Relaxed structures from a DFT study of B substituting for Si at the coincidence interface of tetragonal MoSi2(110) with Ti-terminated TiN(111)

They can include metastable forms and reference structures, such as a clean host or a free molecule. Learned potentials proposed many of the starting structures, and made any amorphous part.

A periodic cell (BMo27Si53), relaxed in r2SCAN:
81
Lattice="9.6053 0 0 0 9.6053 0 4.8027 4.8027 11.7272" pbc="T T T"
Mo 3.197 0.002 0.002
Mo 6.404 0.001 0.002
Mo 3.196 3.2 0.003
Mo 6.405 3.2 0.003
Mo 9.604 3.201 0.002
Mo 3.197 6.408 0.003
Mo 6.405 6.408 0.003
Mo 9.603 6.408 0.002
Si 1.541 1.544 1.324
Si 8.06 1.545 1.324
Si 4.801 1.602 1.289
Si 1.598 4.804 1.289
Si 4.801 4.804 1.291
Si 8.004 4.805 1.289
Si 4.801 8.007 1.289
Si 1.541 8.064 1.324
Si 8.06 8.064 1.324
Si 3.191 3.194 2.615
Si 6.412 3.194 2.615
Si 9.604 3.197 2.617
Si 3.191 6.414 2.615
Si 6.411 6.414 2.615
Si 9.604 6.411 2.617
Si 3.195 9.607 2.617
Si 6.408 9.607 2.617
B 9.604 9.606 2.764
Mo 4.801 1.602 3.909
Mo 4.801 4.804 3.906
Mo 8.004 4.805 3.909
Mo 11.203 4.805 3.909
Mo 4.801 8.008 3.909
Mo 8.017 8.02 3.896
Mo 11.191 8.02 3.896
Mo 8.017 11.194 3.896
Mo 11.19 11.194 3.896
Si 9.604 9.607 5.14
Si 3.194 3.198 5.191
Si 6.408 3.198 5.192
Si 9.603 3.199 5.191
Si 3.194 6.411 5.192
Si 6.407 6.411 5.191
Si 9.603 6.411 5.191
Si 3.195 9.607 5.191
Si 6.407 9.607 5.191
Si 4.801 4.804 6.526
Si 8.003 4.804 6.527
Si 11.205 4.804 6.527
Si 4.801 8.006 6.527
Si 8.009 8.012 6.522
Si 11.198 8.012 6.522
Si 4.801 11.208 6.527
Si 8.01 11.201 6.522
Si 11.198 11.201 6.522
Mo 6.403 3.202 7.815
Mo 9.604 3.202 7.816
Mo 12.804 3.202 7.815
Mo 6.403 6.406 7.815
Mo 9.604 6.406 7.816
Mo 12.805 6.406 7.815
Mo 6.403 9.606 7.816
Mo 9.604 9.606 7.821
Mo 12.805 9.607 7.816
Si 4.801 4.804 9.112
Si 8.001 4.804 9.107
Si 11.206 4.804 9.107
Si 4.801 8.004 9.107
Si 8.003 8.006 9.108
Si 11.204 8.006 9.108
Si 4.801 11.21 9.107
Si 8.003 11.207 9.108
Si 11.204 11.207 9.108
Si 6.403 6.405 10.448
Si 9.604 6.404 10.443
Si 12.805 6.405 10.448
Si 6.401 9.607 10.443
Si 9.604 9.606 10.449
Si 12.806 9.607 10.443
Si 6.403 12.808 10.448
Si 9.604 12.809 10.443
Si 12.804 12.807 10.448
Mo 4.801 4.804 11.719

A periodic cell (BMo24N27Si47Ti36), relaxed in r2SCAN with the first 30 atoms held:
135
Lattice="9.0347 0 0 4.4959 7.8367 0 1.122 0.6498 23.1592" pbc="T T T"
N 4.575 0.824 18.735
N 7.619 0.826 18.731
N 10.599 6.022 18.735
N 1.582 0.815 18.808
N 3.077 3.427 18.798
N 6.093 3.426 18.796
N 9.101 3.43 18.808
N 4.576 6.045 18.796
N 7.597 6.046 18.795
Ti 10.593 7.781 19.708
Ti 4.598 2.538 19.904
Ti 7.581 2.529 19.942
Ti 9.111 5.201 19.949
Ti 12.098 5.189 19.904
Ti 7.618 7.779 19.949
Ti 13.574 7.781 19.942
Ti 10.602 2.553 20.034
Ti 6.102 5.18 20.008
Si 3.794 1.314 22.154
Si 8.425 1.292 22.162
Si 6.063 2.586 22.18
Si 10.635 5.101 22.154
Si 12.868 6.437 22.18
Si 8.304 6.455 22.191
Mo 10.596 7.782 22.228
Mo 3.839 3.869 22.322
Mo 8.341 3.868 22.303
Mo 6.079 7.775 22.303
Si 10.629 2.568 22.502
Si 6.068 5.16 22.481
Mo 3.846 1.249 1.348
Mo 10.605 5.178 1.348
Si 8.359 6.486 1.309
Si 10.591 7.779 1.303
Mo 8.346 1.246 1.389
Si 1.606 2.576 1.426
Si 6.103 2.562 1.358
Si 3.815 3.855 1.419
Si 8.348 3.868 1.357
Mo 6.106 5.182 1.386
Si 3.832 6.483 1.358
Si 6.082 7.781 1.357
Si 2.733 0.604 3.633
Si 7.239 0.605 3.649
Si 4.96 1.894 3.631
Si 9.473 1.899 3.65
Mo 2.71 3.214 3.647
Mo 7.226 3.214 3.639
Si 9.492 4.533 3.633
Si 11.719 5.823 3.631
Mo 4.957 7.132 3.639
Mo 9.472 7.131 3.627
Si 4.983 4.531 3.659
Si 7.21 5.821 3.65
Mo 3.842 1.258 5.901
Mo 8.363 1.256 5.901
Si 6.113 2.574 5.922
Si 10.627 2.567 5.923
Si 3.83 3.863 5.916
Si 8.338 3.86 5.919
Mo 6.089 5.171 5.919
Mo 10.612 5.169 5.901
Si 8.35 6.481 5.896
Si 12.882 6.485 5.922
Si 6.07 7.774 5.919
Si 10.584 7.774 5.891
Si 7.265 0.619 8.121
Mo 9.457 7.122 8.14
Si 2.719 0.594 8.182
Si 4.963 1.906 8.182
Si 9.508 1.919 8.224
Mo 2.696 3.206 8.194
Mo 7.228 3.217 8.192
Si 9.476 4.526 8.182
Si 7.202 5.816 8.241
Si 11.731 5.819 8.182
Mo 4.961 7.131 8.192
Si 4.967 4.521 8.265
B 10.659 2.587 10.121
Si 10.617 7.794 10.193
Mo 3.839 1.249 10.372
Mo 8.332 1.238 10.371
Mo 10.602 5.171 10.372
Si 6.124 2.565 10.491
Si 8.535 3.721 10.533
Mo 6.1 5.177 10.46
Si 8.364 6.489 10.475
Si 12.881 6.498 10.491
Si 6.048 8.013 10.533
Si 3.641 3.753 10.553
Ti 10.616 2.561 12.458
Ti 4.602 2.586 12.726
Ti 9.063 5.167 12.711
Ti 12.141 5.168 12.726
Ti 7.565 7.754 12.71
Ti 10.58 7.773 12.66
Ti 7.596 2.578 12.762
Ti 13.624 7.77 12.761
Ti 6.088 5.172 12.967
N 3.075 1.69 13.839
N 10.604 4.291 13.839
N 6.094 1.689 13.868
N 9.117 1.693 13.851
N 4.566 4.29 13.937
N 7.613 4.292 13.934
N 6.084 6.932 13.934
N 9.086 6.908 13.865
N 12.105 6.91 13.869
Ti 4.602 0.812 15.03
Ti 7.588 0.808 15.046
Ti 10.602 6.052 15.03
Ti 1.579 0.827 15.074
Ti 3.072 3.425 15.06
Ti 6.085 3.409 15.131
Ti 9.111 3.423 15.074
Ti 4.557 6.046 15.131
Ti 7.612 6.055 15.127
N 4.566 2.558 16.327
N 7.62 2.559 16.33
N 10.61 2.558 16.326
N 9.107 5.154 16.328
N 12.098 5.152 16.327
N 7.575 7.799 16.329
N 10.591 7.78 16.292
N 13.619 7.801 16.33
N 6.09 5.173 16.373
Ti 6.101 1.705 17.537
Ti 9.075 6.902 17.538
Ti 12.121 6.908 17.537
Ti 3.087 1.688 17.569
Ti 9.104 1.685 17.581
Ti 4.59 4.304 17.616
Ti 7.59 4.299 17.629
Ti 10.608 4.302 17.568
Ti 6.079 6.909 17.629

A periodic cell (BMo24N27Si47Ti36), relaxed in r2SCAN with the first 30 atoms held:
135
Lattice="9.0347 0 0 4.4959 7.8367 0 1.122 0.6498 23.1592" pbc="T T T"
N 4.575 0.824 18.735
N 7.619 0.826 18.731
N 10.599 6.022 18.735
N 1.582 0.815 18.808
N 3.077 3.427 18.798
N 6.093 3.426 18.796
N 9.101 3.43 18.808
N 4.576 6.045 18.796
N 7.597 6.046 18.795
Ti 10.593 7.781 19.708
Ti 4.598 2.538 19.904
Ti 7.581 2.529 19.942
Ti 9.111 5.201 19.949
Ti 12.098 5.189 19.904
Ti 7.618 7.779 19.949
Ti 13.574 7.781 19.942
Ti 10.602 2.553 20.034
Ti 6.102 5.18 20.008
Si 3.794 1.314 22.154
Si 8.425 1.292 22.162
Si 6.063 2.586 22.18
Si 10.635 5.101 22.154
Si 12.868 6.437 22.18
Si 8.304 6.455 22.191
Mo 10.596 7.782 22.228
Mo 3.839 3.869 22.322
Mo 8.341 3.868 22.303
Mo 6.079 7.775 22.303
Si 10.629 2.568 22.502
Si 6.068 5.16 22.481
Mo 3.844 1.248 1.348
Mo 10.603 5.177 1.348
Si 8.358 6.486 1.309
Si 10.589 7.778 1.302
Mo 8.344 1.245 1.389
Si 1.604 2.574 1.426
Si 6.101 2.561 1.357
Si 3.814 3.854 1.417
Si 8.347 3.867 1.356
Mo 6.105 5.181 1.386
Si 3.83 6.482 1.357
Si 6.08 7.78 1.356
Si 2.731 0.601 3.631
Si 7.23 0.6 3.643
Si 4.957 1.892 3.63
Mo 2.707 3.213 3.646
Mo 7.222 3.212 3.639
Si 9.488 4.533 3.631
Si 11.715 5.822 3.63
Mo 4.953 7.13 3.639
Mo 9.47 7.13 3.628
Si 9.465 1.894 3.653
Si 4.983 4.531 3.655
Si 7.21 5.821 3.651
Mo 3.84 1.25 5.901
Mo 8.351 1.249 5.901
Si 6.109 2.568 5.919
Si 10.625 2.566 5.9
Si 3.833 3.865 5.905
Si 8.33 3.86 5.918
Mo 6.092 5.173 5.918
Mo 10.603 5.172 5.901
Si 8.354 6.483 5.903
Si 12.875 6.484 5.919
Si 6.067 7.769 5.918
Si 10.582 7.774 5.91
Si 9.445 1.882 8.116
Mo 2.719 3.22 8.14
Si 2.719 0.598 8.183
Si 7.202 0.584 8.225
Si 4.962 1.91 8.179
Mo 7.217 3.213 8.194
Si 4.972 4.525 8.247
Si 9.479 4.524 8.183
Si 11.733 5.817 8.179
Mo 4.951 7.124 8.194
Mo 9.478 7.135 8.191
Si 7.207 5.819 8.254
B 10.56 7.762 10.117
Si 10.591 2.546 10.177
Mo 3.861 1.241 10.372
Mo 8.349 1.248 10.37
Mo 10.606 5.195 10.372
Si 6.124 2.41 10.498
Si 3.771 3.829 10.508
Si 8.375 3.813 10.517
Mo 6.078 5.165 10.464
Si 8.472 6.552 10.507
Si 12.745 6.576 10.498
Si 6.048 7.83 10.517
Ti 10.592 7.78 12.446
Ti 10.624 2.566 12.637
Ti 4.615 2.584 12.721
Ti 9.07 5.181 12.719
Ti 12.145 5.182 12.722
Ti 7.58 7.754 12.718
Ti 7.588 2.575 12.765
Ti 13.616 7.765 12.765
Ti 6.092 5.174 12.97
N 9.104 6.919 13.844
N 3.089 1.687 13.854
N 6.096 1.679 13.852
N 9.112 1.69 13.867
N 4.572 4.293 13.938
N 7.614 4.295 13.938
N 10.608 4.304 13.854
N 6.087 6.932 13.938
N 12.097 6.916 13.852
Ti 4.61 0.812 15.013
Ti 7.586 0.807 15.029
Ti 10.605 6.059 15.013
Ti 1.581 0.815 15.091
Ti 3.087 3.433 15.079
Ti 6.089 3.42 15.13
Ti 9.101 3.43 15.091
Ti 4.569 6.044 15.13
Ti 7.604 6.05 15.129
N 4.571 2.555 16.327
N 7.619 2.556 16.331
N 10.613 2.559 16.333
N 9.111 5.159 16.329
N 12.098 5.157 16.327
N 7.581 7.799 16.329
N 10.594 7.781 16.284
N 13.616 7.801 16.331
N 6.092 5.174 16.374
Ti 6.101 1.704 17.532
Ti 9.077 6.902 17.533
Ti 12.121 6.909 17.532
Ti 3.088 1.688 17.573
Ti 9.104 1.685 17.585
Ti 4.592 4.305 17.616
Ti 7.59 4.301 17.631
Ti 10.609 4.303 17.573
Ti 6.08 6.908 17.631

A periodic cell (BMo24N27Si47Ti36), relaxed in r2SCAN with the first 30 atoms held:
135
Lattice="9.0347 0 0 4.4959 7.8367 0 1.122 0.6498 23.1592" pbc="T T T"
N 4.575 0.824 18.735
N 7.619 0.826 18.731
N 10.599 6.022 18.735
N 1.582 0.815 18.808
N 3.077 3.427 18.798
N 6.093 3.426 18.796
N 9.101 3.43 18.808
N 4.576 6.045 18.796
N 7.597 6.046 18.795
Ti 10.593 7.781 19.708
Ti 4.598 2.538 19.904
Ti 7.581 2.529 19.942
Ti 9.111 5.201 19.949
Ti 12.098 5.189 19.904
Ti 7.618 7.779 19.949
Ti 13.574 7.781 19.942
Ti 10.602 2.553 20.034
Ti 6.102 5.18 20.008
Si 3.794 1.314 22.154
Si 8.425 1.292 22.162
Si 6.063 2.586 22.18
Si 10.635 5.101 22.154
Si 12.868 6.437 22.18
Si 8.304 6.455 22.191
Mo 10.596 7.782 22.228
Mo 3.839 3.869 22.322
Mo 8.341 3.868 22.303
Mo 6.079 7.775 22.303
Si 10.629 2.568 22.502
Si 6.068 5.16 22.481
Mo 3.85 1.252 1.342
Mo 10.61 5.181 1.343
Si 8.363 6.489 1.305
Si 10.595 7.782 1.297
Mo 8.35 1.249 1.384
Si 1.611 2.579 1.42
Si 6.107 2.564 1.354
Si 3.821 3.858 1.414
Si 8.353 3.871 1.352
Mo 6.112 5.185 1.381
Si 3.836 6.485 1.354
Si 6.087 7.784 1.352
Si 2.744 0.609 3.625
Si 7.242 0.607 3.63
Si 4.97 1.9 3.624
Si 9.482 1.904 3.637
Mo 2.721 3.221 3.637
Mo 7.235 3.22 3.63
Si 4.994 4.538 3.649
Si 9.501 4.54 3.625
Si 7.22 5.827 3.643
Si 11.729 5.829 3.624
Mo 4.966 7.137 3.63
Mo 9.482 7.137 3.614
Mo 3.861 1.257 5.888
Mo 8.369 1.259 5.873
Si 6.12 2.582 5.915
Si 10.652 2.582 5.898
Si 3.852 3.876 5.903
Si 8.35 3.874 5.901
Mo 6.105 5.181 5.91
Mo 10.62 5.187 5.888
Si 8.368 6.492 5.886
Si 12.893 6.487 5.915
Si 6.088 7.778 5.901
Si 10.596 7.782 5.879
Si 7.26 0.617 8.109
Si 9.47 1.897 8.069
Mo 2.725 3.223 8.107
Mo 9.482 7.136 8.146
Si 2.741 0.618 8.175
Si 4.971 1.944 8.195
Mo 7.253 3.217 8.174
Si 9.508 4.534 8.175
Si 7.231 5.833 8.206
Si 11.768 5.808 8.195
Mo 4.973 7.154 8.175
Si 4.988 4.534 8.298
Si 10.578 2.539 10.12
Si 10.639 7.807 10.205
Mo 3.84 1.309 10.402
Mo 8.359 1.254 10.361
Mo 10.654 5.143 10.402
Mo 6.215 5.244 10.428
Si 6.104 2.611 10.487
Si 8.411 3.81 10.507
Si 8.406 6.514 10.474
Si 12.91 6.459 10.488
Si 6.064 7.862 10.507
B 3.135 3.461 11.024
Ti 10.616 2.562 12.648
Ti 4.557 2.596 12.697
Ti 12.126 5.125 12.698
Ti 9.05 5.178 12.721
Ti 7.567 7.739 12.72
Ti 10.573 7.769 12.668
Ti 7.586 2.573 12.768
Ti 13.615 7.765 12.767
Ti 6.073 5.163 12.956
N 3.07 1.678 13.872
N 6.084 1.689 13.86
N 9.103 1.685 13.877
N 4.555 4.284 13.93
N 7.599 4.29 13.937
N 10.591 4.293 13.872
N 6.075 6.922 13.937
N 9.081 6.905 13.875
N 12.1 6.901 13.861
Ti 4.595 0.813 15.032
Ti 10.598 6.045 15.032
Ti 1.565 0.807 15.098
Ti 7.588 0.808 15.055
Ti 3.076 3.427 15.084
Ti 6.078 3.404 15.125
Ti 9.087 3.421 15.097
Ti 4.549 6.043 15.125
Ti 7.599 6.047 15.124
N 4.564 2.555 16.333
N 7.611 2.557 16.337
N 10.604 2.555 16.337
N 9.101 5.155 16.334
N 12.094 5.151 16.333
N 7.572 7.794 16.334
N 10.586 7.777 16.292
N 13.613 7.794 16.337
N 6.083 5.169 16.373
Ti 6.098 1.704 17.536
Ti 9.073 6.9 17.541
Ti 12.12 6.906 17.535
Ti 3.085 1.686 17.578
Ti 9.102 1.684 17.589
Ti 4.589 4.303 17.617
Ti 7.586 4.299 17.631
Ti 10.606 4.301 17.577
Ti 6.077 6.906 17.63

A periodic cell (BMo24N27Si47Ti36), relaxed in r2SCAN with the first 30 atoms held:
135
Lattice="9.0347 0 0 4.4959 7.8367 0 1.122 0.6498 23.1592" pbc="T T T"
N 4.575 0.824 18.735
N 7.619 0.826 18.731
N 10.599 6.022 18.735
N 1.582 0.815 18.808
N 3.077 3.427 18.798
N 6.093 3.426 18.796
N 9.101 3.43 18.808
N 4.576 6.045 18.796
N 7.597 6.046 18.795
Ti 10.593 7.781 19.708
Ti 4.598 2.538 19.904
Ti 7.581 2.529 19.942
Ti 9.111 5.201 19.949
Ti 12.098 5.189 19.904
Ti 7.618 7.779 19.949
Ti 13.574 7.781 19.942
Ti 10.602 2.553 20.034
Ti 6.102 5.18 20.008
Si 3.794 1.314 22.154
Si 8.425 1.292 22.162
Si 6.063 2.586 22.18
Si 10.635 5.101 22.154
Si 12.868 6.437 22.18
Si 8.304 6.455 22.191
Mo 10.596 7.782 22.228
Mo 3.839 3.869 22.322
Mo 8.341 3.868 22.303
Mo 6.079 7.775 22.303
Si 10.629 2.568 22.502
Si 6.068 5.16 22.481
Mo 3.844 1.238 1.339
Mo 10.603 5.166 1.339
Si 8.357 6.474 1.303
Si 10.589 7.767 1.299
Mo 8.343 1.234 1.38
Si 6.101 2.549 1.351
Si 1.605 2.563 1.42
Si 3.815 3.843 1.412
Si 8.347 3.856 1.353
Mo 6.106 5.171 1.379
Si 3.83 6.47 1.351
Si 6.082 7.769 1.353
Si 2.732 0.58 3.622
Si 7.231 0.578 3.629
Si 4.957 1.87 3.622
Si 9.47 1.874 3.636
Mo 2.71 3.191 3.631
Mo 7.224 3.189 3.623
Si 4.983 4.509 3.646
Si 9.488 4.511 3.623
Si 7.211 5.799 3.642
Si 11.717 5.801 3.621
Mo 4.954 7.109 3.624
Mo 9.47 7.109 3.613
Mo 3.837 1.218 5.89
Mo 8.352 1.226 5.873
Si 6.106 2.538 5.907
Si 10.627 2.535 5.888
Si 3.833 3.833 5.887
Si 8.332 3.829 5.901
Mo 6.096 5.131 5.893
Mo 10.602 5.138 5.88
Si 8.347 6.448 5.897
Si 12.877 6.446 5.914
Si 6.075 7.735 5.893
Si 10.575 7.738 5.879
Si 7.255 0.565 8.113
Si 9.467 1.82 8.096
Mo 2.724 3.184 8.123
Mo 4.925 7.064 8.099
Mo 9.452 7.082 8.149
Si 2.69 0.548 8.2
Si 4.956 1.856 8.18
Mo 7.228 3.16 8.177
Si 4.973 4.479 8.211
Si 9.477 4.489 8.161
Si 11.737 5.784 8.168
Si 7.179 5.8 8.262
Si 10.588 2.518 10.122
Si 10.636 7.729 10.201
Mo 3.809 1.205 10.403
Mo 8.426 1.209 10.38
Mo 10.612 5.149 10.375
Si 6.128 2.479 10.479
Si 3.769 3.801 10.491
Si 8.41 3.779 10.504
Mo 6.097 5.015 10.454
Si 8.316 6.475 10.484
Si 12.982 6.492 10.473
B 1.594 0.73 11.096
Ti 4.627 2.607 12.728
Ti 10.622 2.579 12.652
Ti 9.075 5.184 12.722
Ti 12.155 5.186 12.721
Ti 7.546 7.79 12.702
Ti 10.59 7.8 12.669
Ti 13.662 7.808 12.739
Ti 7.578 2.601 12.764
Ti 6.091 5.2 12.966
N 3.091 1.711 13.875
N 6.097 1.704 13.881
N 9.114 1.713 13.884
N 4.573 4.307 13.941
N 7.615 4.312 13.938
N 10.612 4.321 13.864
N 9.097 6.92 13.864
N 12.112 6.924 13.861
N 6.09 6.955 13.94
Ti 4.606 0.826 15.033
Ti 7.598 0.824 15.043
Ti 10.61 6.056 15.041
Ti 1.585 0.831 15.104
Ti 6.091 3.425 15.128
Ti 9.103 3.45 15.099
Ti 3.089 3.454 15.087
Ti 4.559 6.064 15.128
Ti 7.617 6.067 15.129
N 4.573 2.566 16.334
N 7.619 2.567 16.336
N 10.613 2.569 16.338
N 9.108 5.166 16.338
N 12.104 5.164 16.336
N 7.58 7.807 16.336
N 10.596 7.79 16.292
N 13.62 7.809 16.337
N 6.093 5.183 16.375
Ti 6.102 1.71 17.541
Ti 9.074 6.905 17.539
Ti 12.124 6.912 17.537
Ti 3.089 1.692 17.579
Ti 9.104 1.689 17.59
Ti 4.593 4.31 17.617
Ti 7.59 4.305 17.633
Ti 10.609 4.305 17.578
Ti 6.08 6.911 17.632

A periodic cell (BMo24N27Si47Ti36), relaxed in r2SCAN with the first 30 atoms held:
135
Lattice="9.0347 0 0 4.4959 7.8367 0 1.122 0.6498 23.1592" pbc="T T T"
N 4.575 0.824 18.735
N 7.619 0.826 18.731
N 10.599 6.022 18.735
N 1.582 0.815 18.808
N 3.077 3.427 18.798
N 6.093 3.426 18.796
N 9.101 3.43 18.808
N 4.576 6.045 18.796
N 7.597 6.046 18.795
Ti 10.593 7.781 19.708
Ti 4.598 2.538 19.904
Ti 7.581 2.529 19.942
Ti 9.111 5.201 19.949
Ti 12.098 5.189 19.904
Ti 7.618 7.779 19.949
Ti 13.574 7.781 19.942
Ti 10.602 2.553 20.034
Ti 6.102 5.18 20.008
Si 3.794 1.314 22.154
Si 8.425 1.292 22.162
Si 6.063 2.586 22.18
Si 10.635 5.101 22.154
Si 12.868 6.437 22.18
Si 8.304 6.455 22.191
Mo 10.596 7.782 22.228
Mo 3.839 3.869 22.322
Mo 8.341 3.868 22.303
Mo 6.079 7.775 22.303
Si 10.629 2.568 22.502
Si 6.068 5.16 22.481
Mo 3.844 1.248 1.344
Mo 10.603 5.177 1.344
Si 8.356 6.484 1.305
Si 10.589 7.777 1.298
Mo 8.344 1.245 1.384
Si 1.605 2.575 1.421
Si 6.101 2.56 1.354
Si 3.814 3.854 1.414
Si 8.347 3.867 1.352
Mo 6.105 5.181 1.382
Si 3.83 6.481 1.354
Si 6.081 7.779 1.352
Si 2.73 0.6 3.627
Si 7.23 0.599 3.632
Si 4.956 1.89 3.623
Si 9.469 1.896 3.635
Mo 2.707 3.212 3.637
Mo 7.222 3.211 3.631
Si 9.487 4.532 3.627
Si 7.209 5.82 3.644
Si 11.714 5.82 3.623
Mo 4.953 7.129 3.631
Mo 9.468 7.128 3.619
Si 4.983 4.53 3.651
Mo 3.836 1.255 5.891
Mo 8.358 1.252 5.875
Si 6.105 2.571 5.903
Si 10.627 2.566 5.89
Si 3.83 3.862 5.898
Si 8.333 3.865 5.913
Mo 6.091 5.171 5.912
Mo 10.607 5.164 5.891
Si 8.347 6.478 5.899
Si 12.877 6.477 5.903
Si 6.073 7.767 5.913
Si 10.57 7.765 5.89
Si 7.259 0.614 8.073
Si 9.468 1.894 8.104
Mo 2.714 3.215 8.145
Mo 9.464 7.124 8.128
Si 2.724 0.572 8.194
Si 4.957 1.897 8.175
Mo 7.222 3.197 8.175
Si 4.965 4.519 8.216
Si 9.462 4.539 8.194
Si 11.722 5.816 8.175
Mo 4.942 7.133 8.175
Si 7.207 5.816 8.293
Si 10.669 7.822 10.137
Si 10.593 2.545 10.189
Mo 3.866 1.201 10.397
Mo 8.356 1.249 10.36
Mo 6.001 5.117 10.43
Mo 10.575 5.216 10.397
Si 6.12 2.528 10.486
Si 3.777 3.831 10.507
Si 8.363 3.85 10.51
Si 12.849 6.51 10.486
Si 6.076 7.797 10.51
B 9.022 6.869 10.898
Ti 10.621 2.564 12.647
Ti 4.602 2.586 12.731
Ti 9.063 5.213 12.684
Ti 12.14 5.168 12.731
Ti 7.605 7.732 12.685
Ti 10.567 7.765 12.661
Ti 7.588 2.581 12.767
Ti 13.622 7.763 12.767
Ti 6.099 5.179 12.955
N 3.085 1.683 13.862
N 6.095 1.69 13.871
N 9.113 1.691 13.872
N 4.577 4.296 13.933
N 7.616 4.295 13.931
N 10.602 4.303 13.862
N 6.088 6.934 13.931
N 9.089 6.909 13.901
N 12.107 6.91 13.871
Ti 4.598 0.825 15.037
Ti 7.596 0.812 15.048
Ti 10.61 6.042 15.037
Ti 1.585 0.815 15.086
Ti 3.089 3.435 15.08
Ti 6.084 3.41 15.13
Ti 9.103 3.433 15.085
Ti 4.558 6.045 15.131
Ti 7.608 6.052 15.119
N 4.57 2.558 16.336
N 7.619 2.56 16.334
N 10.611 2.558 16.332
N 9.107 5.156 16.333
N 12.1 5.155 16.336
N 7.576 7.797 16.334
N 10.594 7.781 16.297
N 13.62 7.8 16.334
N 6.092 5.174 16.374
Ti 6.102 1.706 17.539
Ti 9.075 6.901 17.538
Ti 12.123 6.908 17.539
Ti 3.088 1.689 17.575
Ti 9.104 1.685 17.588
Ti 4.591 4.304 17.615
Ti 7.59 4.3 17.633
Ti 10.61 4.302 17.575
Ti 6.08 6.908 17.633

A periodic cell (BMo24N27Si47Ti36), relaxed in r2SCAN with the first 30 atoms held:
135
Lattice="9.0347 0 0 4.4959 7.8367 0 1.122 0.6498 23.1592" pbc="T T T"
N 4.575 0.824 18.735
N 7.619 0.826 18.731
N 10.599 6.022 18.735
N 1.582 0.815 18.808
N 3.077 3.427 18.798
N 6.093 3.426 18.796
N 9.101 3.43 18.808
N 4.576 6.045 18.796
N 7.597 6.046 18.795
Ti 10.593 7.781 19.708
Ti 4.598 2.538 19.904
Ti 7.581 2.529 19.942
Ti 9.111 5.201 19.949
Ti 12.098 5.189 19.904
Ti 7.618 7.779 19.949
Ti 13.574 7.781 19.942
Ti 10.602 2.553 20.034
Ti 6.102 5.18 20.008
Si 3.794 1.314 22.154
Si 8.425 1.292 22.162
Si 6.063 2.586 22.18
Si 10.635 5.101 22.154
Si 12.868 6.437 22.18
Si 8.304 6.455 22.191
Mo 10.596 7.782 22.228
Mo 3.839 3.869 22.322
Mo 8.341 3.868 22.303
Mo 6.079 7.775 22.303
Si 10.629 2.568 22.502
Si 6.068 5.16 22.481
Mo 3.847 1.25 1.344
Mo 10.606 5.18 1.344
Si 8.36 6.488 1.308
Si 10.593 7.781 1.303
Mo 8.347 1.248 1.388
Si 1.606 2.577 1.426
Si 6.104 2.563 1.357
Si 3.815 3.856 1.42
Si 8.351 3.869 1.356
Mo 6.108 5.184 1.383
Si 3.833 6.485 1.357
Si 6.084 7.784 1.356
Si 2.734 0.61 3.633
Si 7.242 0.609 3.649
Si 4.962 1.898 3.627
Mo 2.711 3.217 3.642
Mo 7.229 3.216 3.635
Si 9.495 4.535 3.633
Si 7.215 5.826 3.644
Si 11.721 5.826 3.627
Mo 4.957 7.137 3.635
Mo 9.476 7.136 3.62
Si 9.477 1.904 3.656
Si 4.986 4.535 3.651
Mo 3.847 1.259 5.89
Mo 8.38 1.268 5.919
Si 6.118 2.58 5.914
Si 3.834 3.868 5.889
Si 8.344 3.866 5.913
Mo 6.096 5.178 5.904
Mo 10.612 5.178 5.89
Si 8.355 6.487 5.891
Si 12.888 6.491 5.914
Si 6.077 7.781 5.913
Si 10.588 7.78 5.89
Si 10.605 2.558 5.971
Si 7.291 0.638 8.108
B 9.307 1.804 8.148
Mo 2.757 3.245 8.12
Mo 9.45 7.121 8.133
Si 2.671 0.643 8.161
Si 4.976 1.902 8.163
Mo 7.247 3.213 8.182
Si 4.975 4.53 8.227
Si 9.492 4.466 8.161
Si 7.209 5.823 8.216
Si 11.731 5.838 8.163
Mo 4.964 7.155 8.182
Si 10.493 2.492 9.98
Si 10.613 7.795 10.172
Mo 8.342 1.246 10.334
Mo 3.841 1.25 10.362
Mo 6.089 5.174 10.447
Mo 10.601 5.177 10.362
Si 6.118 2.538 10.479
Si 3.715 3.799 10.513
Si 8.397 3.8 10.527
Si 8.375 6.498 10.462
Si 12.851 6.511 10.479
Si 6.046 7.86 10.527
Ti 10.615 2.561 12.561
Ti 4.599 2.583 12.72
Ti 9.064 5.171 12.712
Ti 12.136 5.168 12.72
Ti 7.568 7.754 12.711
Ti 10.578 7.772 12.651
Ti 7.588 2.573 12.76
Ti 13.615 7.767 12.759
Ti 6.085 5.17 12.964
N 3.076 1.687 13.847
N 10.602 4.293 13.847
N 6.089 1.689 13.867
N 9.112 1.69 13.857
N 4.563 4.288 13.934
N 7.61 4.29 13.931
N 6.08 6.931 13.931
N 9.083 6.907 13.867
N 12.102 6.906 13.868
Ti 4.597 0.813 15.03
Ti 7.591 0.809 15.046
Ti 10.6 6.047 15.031
Ti 1.575 0.82 15.081
Ti 3.076 3.428 15.07
Ti 6.083 3.409 15.128
Ti 9.103 3.424 15.081
Ti 4.556 6.045 15.128
Ti 7.607 6.052 15.127
N 4.566 2.557 16.329
N 7.617 2.558 16.332
N 10.609 2.557 16.329
N 9.105 5.154 16.33
N 12.097 5.152 16.329
N 7.574 7.798 16.33
N 10.59 7.779 16.29
N 13.617 7.799 16.332
N 6.088 5.172 16.372
Ti 6.099 1.704 17.537
Ti 9.075 6.901 17.538
Ti 12.12 6.907 17.537
Ti 3.086 1.688 17.573
Ti 9.103 1.685 17.584
Ti 4.59 4.304 17.616
Ti 7.589 4.299 17.63
Ti 10.608 4.301 17.572
Ti 6.079 6.908 17.63
